Relaxed structures from a DFT study of CCHC adsorbed on Si-terminated HfSi(210) (axes b < c < a)

They can include metastable forms and reference structures, such as a clean host or a free molecule. Learned potentials proposed many of the starting structures, and made any amorphous part.

A slab (C3HHf24Si24), relaxed in rev-vdW-DF2 with the first 20 atoms held:
52
Lattice="11.48 0 0 -4.7718 9.3161 0 0 0 22.5" pbc="T T F"
Si 0.788 1.233 6
Si 4.815 4.577 6
Si -1.598 5.891 6
Si 2.429 9.235 6
Hf 9.566 1.217 6.156
Hf 3.223 2.393 6.156
Hf 7.18 5.875 6.156
Hf 0.837 7.051 6.156
Hf 6.514 2.595 6.669
Hf 0.172 3.771 6.669
Hf 4.129 7.253 6.669
Hf -2.214 8.428 6.669
Si 4.923 0.411 6.825
Si 8.95 3.754 6.825
Si 2.537 5.069 6.825
Si 6.564 8.412 6.825
Si 2.329 3.303 8.543
Si 7.395 4.618 8.543
Si -0.057 7.961 8.543
Si 5.009 9.276 8.543
Hf 4.687 4.602 8.748
Hf 2.308 9.28 8.747
Hf 0.726 1.117 8.803
Hf -1.658 5.788 8.754
Hf 4.038 1.336 9.247
Hf 1.646 6.008 9.235
Hf 6.801 7.142 9.24
Hf 9.188 2.492 9.261
Si 0.08 3.785 9.322
Si 4.073 7.175 9.336
Si 6.462 2.519 9.399
Si -2.314 8.447 9.406
Hf 2.266 3.356 11.182
Hf 7.346 4.572 11.152
Hf -0.119 8.007 11.18
Hf 4.978 9.186 11.235
Si -2.526 6.769 11.35
Si 2.56 7.951 11.261
Si -0.143 2.162 11.357
Si 4.97 3.312 11.373
Hf -0.743 4.815 11.603
Hf 4.366 5.904 11.607
Hf 1.512 0.121 11.797
Hf 6.883 1.248 11.807
Si 6.671 7.113 12.014
Si 4.018 1.187 12.071
Si 9.058 2.808 12.074
Si 1.638 5.87 12.072
C -0.253 0.786 12.839
C 8.732 1.153 12.969
C 9.976 0.655 13.503
H 5.171 9.302 14.378

A slab (C3HHf24Si24), relaxed in rev-vdW-DF2 with the first 20 atoms held:
52
Lattice="11.48 0 0 -4.7718 9.3161 0 0 0 22.5" pbc="T T F"
Si 0.788 1.233 6
Si 4.815 4.577 6
Si -1.598 5.891 6
Si 2.429 9.235 6
Hf 9.566 1.217 6.156
Hf 3.223 2.393 6.156
Hf 7.18 5.875 6.156
Hf 0.837 7.051 6.156
Hf 6.514 2.595 6.669
Hf 0.172 3.771 6.669
Hf 4.129 7.253 6.669
Hf -2.214 8.428 6.669
Si 4.923 0.411 6.825
Si 8.95 3.754 6.825
Si 2.537 5.069 6.825
Si 6.564 8.412 6.825
Si 2.329 3.303 8.543
Si 7.395 4.618 8.543
Si -0.057 7.961 8.543
Si 5.009 9.276 8.543
Hf 4.686 4.626 8.739
Hf 2.301 9.273 8.742
Hf 0.74 1.105 8.759
Hf -1.659 5.76 8.757
Hf 4.027 1.331 9.24
Hf 1.641 5.996 9.238
Hf 6.784 7.152 9.235
Hf 9.187 2.489 9.259
Si 4.058 7.189 9.349
Si -2.316 8.411 9.343
Si 6.447 2.53 9.367
Si 0.084 3.767 9.367
Hf 2.259 3.337 11.182
Hf -0.146 8.001 11.181
Hf 5.023 9.166 11.189
Si -0.066 2.063 11.308
Si 4.903 3.324 11.271
Hf 7.376 4.47 11.294
Si -2.542 6.773 11.264
Si 2.574 7.97 11.358
Hf 1.603 0.067 11.633
Hf 4.358 5.905 11.609
Hf 6.75 1.279 11.693
Hf -0.829 4.714 11.731
Si 9.121 2.418 12.016
Si 3.98 1.206 12.063
Si 1.624 5.855 12.058
Si 6.66 7.195 12.059
C 7.294 2.804 13.03
C 9.082 4.256 13.052
C 7.837 3.95 13.657
H 7.384 4.504 14.486
